Relaxed structures: Ca2Pd7GaP3

One point defect at a time was put into Ca2Pd7GaP3: Pd-on-P antisite (4-fold site); Pd vacancy (site 3 of 4); Ca-on-Pd antisite (site 3 of 4). The perfect cell has 26 atoms. Its lattice was held, and the atoms relaxed.

Ca2Pd7GaP3 (I-4m2), relaxed in r2SCAN:
{"group": "I-4m2", "cell": {"a": 4.085, "c": 26.117}, "sites": [["Ca", "4e", 0, 0, 0.3359], ["Ga", "2b", 0, 0, 0.5], ["P", "2d", 0, 0.5, 0.75], ["P", "4e", 0, 0, 0.1196], ["Pd", "2a", 0, 0, 0], ["Pd", "4e", 0, 0, 0.2087], ["Pd", "4f", 0, 0.5, 0.0712], ["Pd", "4f", 0, 0.5, 0.5699]]}

Ca2Pd7GaP3 (I-4m2), relaxed in PBEsol:
{"group": "I-4m2", "cell": {"a": 4.046, "c": 26.019}, "sites": [["Ca", "4e", 0, 0, 0.3358], ["Ga", "2b", 0, 0, 0.5], ["P", "2d", 0, 0.5, 0.75], ["P", "4e", 0, 0, 0.1201], ["Pd", "2a", 0, 0, 0], ["Pd", "4e", 0, 0, 0.209], ["Pd", "4f", 0, 0.5, 0.0716], ["Pd", "4f", 0, 0.5, 0.5705]]}

Ca2Pd7GaP3 (I-4m2), relaxed in r2SCAN+D3(BJ):
{"group": "I-4m2", "cell": {"a": 4.055, "c": 26.021}, "sites": [["Ca", "4e", 0, 0, 0.3359], ["Ga", "2b", 0, 0, 0.5], ["P", "2d", 0, 0.5, 0.75], ["P", "4e", 0, 0, 0.12], ["Pd", "2a", 0, 0, 0], ["Pd", "4e", 0, 0, 0.2088], ["Pd", "4f", 0, 0.5, 0.0714], ["Pd", "4f", 0, 0.5, 0.57]]}

A neutral Pd-on-P antisite (4-fold site) in Ca2Pd7GaP3 (I-4m2), 26-atom cell, relaxed in r2SCAN:
{"group": "C222", "cell": {"a": 5.778, "b": 26.117, "c": 5.778}, "sites": [["Ca", "8l", 0.2367, 0.0871, 0.2726], ["Ga", "4k", 0.25, 0.25, 0.2568], ["P", "2a", 0, 0, 0], ["P", "8l", 0.2496, 0.3669, 0.7617], ["Pd", "2c", 0, 0.5, 0.5], ["Pd", "4g", 0, 0.1834, 0], ["Pd", "4g", 0, 0.3169, 0], ["Pd", "4h", 0, 0.1773, 0.5], ["Pd", "4h", 0, 0.3218, 0.5], ["Pd", "4k", 0.25, 0.25, 0.7316], ["Pd", "8l", 0.2292, 0.4544, 0.8107]]}

A neutral Pd-on-P antisite (4-fold site) in Ca2Pd7GaP3 (I-4m2), 26-atom cell, relaxed in PBEsol:
{"group": "C222", "cell": {"a": 5.722, "b": 26.019, "c": 5.722}, "sites": [["Ca", "8l", 0.2295, 0.0861, 0.2855], ["Ga", "4k", 0.25, 0.25, 0.2563], ["P", "2a", 0, 0, 0], ["P", "8l", 0.2479, 0.3689, 0.7646], ["Pd", "2c", 0, 0.5, 0.5], ["Pd", "4g", 0, 0.1822, 0], ["Pd", "4g", 0, 0.3175, 0], ["Pd", "4h", 0, 0.1764, 0.5], ["Pd", "4h", 0, 0.3231, 0.5], ["Pd", "4k", 0.25, 0.25, 0.7304], ["Pd", "8l", 0.2039, 0.4561, 0.8391]]}

A neutral Pd vacancy (site 3 of 4) in Ca2Pd7GaP3 (I-4m2), 26-atom cell, relaxed in r2SCAN:
25
Lattice="-4.0855 4.0855 0 -4.0855 -4.0855 0 2.0427 2.0427 13.0586" pbc="T T T"
Ga -6.129 -1.985 0.017
Ga -6.128 1.985 0.017
Pd -7.843 -0.004 0.127
Pd -4.413 0.004 0.127
Pd -2.043 0 1.622
Pd -4.085 -2.043 1.866
Pd -4.085 2.043 1.873
P -3.992 -0.002 3.05
P -0.094 0.002 3.05
Ca -6.121 2.015 4.209
Ca -2.05 2.07 4.209
Pd -4.088 -0.015 5.385
Pd 0.003 0.015 5.385
P -2.043 0 6.484
P -2.043 4.085 6.53
Pd -2.116 -2.03 7.621
Pd -1.969 2.03 7.621
Ca -4.086 0.016 8.778
Ca -4.085 4.069 8.778
P -2.11 -2.039 9.966
P -1.976 2.039 9.966
Pd -4.085 2.043 11.059
Pd -2.043 0 11.316
Pd -2.043 4.085 11.304
Pd 0 2.043 11.447

A neutral Pd vacancy (site 3 of 4) in Ca2Pd7GaP3 (I-4m2), 26-atom cell, relaxed in PBEsol:
25
Lattice="-4.0458 4.0458 0 -4.0458 -4.0458 0 2.0229 2.0229 13.0096" pbc="T T T"
Ga -6.069 -1.964 0.029
Ga -6.068 1.964 0.029
Pd -7.796 -0.004 0.113
Pd -4.341 0.004 0.113
Pd -2.023 0 1.64
Pd -4.046 -2.023 1.86
Pd -4.046 2.023 1.869
P -3.966 -0.003 3.047
P -0.08 0.003 3.047
Ca -6.057 2.001 4.197
Ca -2.034 2.045 4.197
Pd -4.052 -0.024 5.373
Pd 0.007 0.024 5.373
P -2.023 0 6.458
P -2.023 4.046 6.509
Pd -2.112 -2.009 7.587
Pd -1.934 2.009 7.587
Ca -4.045 0.027 8.745
Ca -4.046 4.019 8.745
P -2.092 -2.02 9.921
P -1.954 2.02 9.921
Pd -4.046 2.023 11.024
Pd -2.023 4.046 11.244
Pd -2.023 0 11.257
Pd 0 2.023 11.385

A neutral Ca-on-Pd antisite (site 3 of 4) in Ca2Pd7GaP3 (I-4m2), 26-atom cell, relaxed in r2SCAN:
26
Lattice="-4.0855 4.0855 0 -4.0855 -4.0855 0 2.0427 2.0427 13.0586" pbc="T T T"
Ca -6.128 0 1.566
Pd -4.085 -2.043 1.871
Pd -2.043 0 1.927
Pd -4.085 2.043 1.874
P -3.968 -0.002 3.257
P -0.118 0.002 3.257
Ca -6.121 2.042 4.385
Ca -2.05 2.043 4.385
Pd -4.085 -0.015 5.571
Pd 0 0.015 5.571
P -2.043 0 6.586
P -2.043 4.085 6.602
Pd -2.061 2.034 7.618
Pd -6.109 2.051 7.618
Ca -4.086 0.033 8.774
Ca -4.085 4.053 8.774
P -6.026 2.043 9.928
P -2.145 2.042 9.928
Pd 0 2.043 10.903
Pd -2.043 0 11.2
Pd -2.043 4.085 11.196
Pd -4.085 2.043 11.376
Ga 0 0.259 12.829
Ga 0 3.826 12.829
Pd -1.862 2.044 13.026
Pd 1.862 2.041 13.026

A neutral Ca-on-Pd antisite (site 3 of 4) in Ca2Pd7GaP3 (I-4m2), 26-atom cell, relaxed in PBEsol:
26
Lattice="-4.0458 4.0458 0 -4.0458 -4.0458 0 2.0229 2.0229 13.0096" pbc="T T T"
Ca -6.069 0 1.587
Pd -4.046 -2.023 1.866
Pd -2.023 0 1.915
Pd -4.046 2.023 1.876
P -3.925 -0.006 3.249
P -0.121 0.006 3.249
Ca -6.052 2.019 4.368
Ca -2.04 2.027 4.368
Pd -4.047 -0.033 5.549
Pd 0.001 0.033 5.549
P -2.023 0 6.558
P -2.023 4.046 6.579
Pd -2.015 -2.015 7.585
Pd -2.03 2.015 7.585
Ca -4.046 0.032 8.737
Ca -4.046 4.014 8.737
P -5.971 2.024 9.88
P -2.12 2.022 9.88
Pd 0 2.023 10.876
Pd -2.023 0 11.146
Pd -2.023 4.046 11.14
Pd -4.046 2.023 11.311
Ga 0 0.241 12.801
Ga 0 3.805 12.801
Pd -1.861 2.026 12.977
Pd 1.861 2.019 12.977

A neutral Ca-on-Pd antisite (site 3 of 4) in Ca2Pd7GaP3 (I-4m2), 26-atom cell, relaxed in r2SCAN+D3(BJ):
26
Lattice="-4.0555 4.0555 0 -4.0555 -4.0555 0 2.0277 2.0277 13.0104" pbc="T T T"
Ca -6.083 0 1.571
Pd -4.055 -2.028 1.863
Pd -2.028 0 1.918
Pd -4.055 2.028 1.867
P -3.942 -0.003 3.251
P -0.113 0.003 3.251
Ca -6.075 2.022 4.365
Ca -2.036 2.033 4.365
Pd -4.055 -0.018 5.553
Pd 0 0.018 5.553
P -2.028 0 6.56
P -2.028 4.055 6.577
Pd -6.064 2.036 7.587
Pd -2.047 2.019 7.587
Ca -4.056 0.027 8.742
Ca -4.055 4.029 8.742
P -5.982 2.028 9.882
P -2.129 2.027 9.882
Pd 0 2.028 10.87
Pd -2.028 4.055 11.15
Pd -2.028 0 11.154
Pd -4.055 2.028 11.325
Ga 0 0.248 12.792
Ga 0 3.807 12.792
Pd -1.859 2.029 12.978
Pd 1.859 2.026 12.978
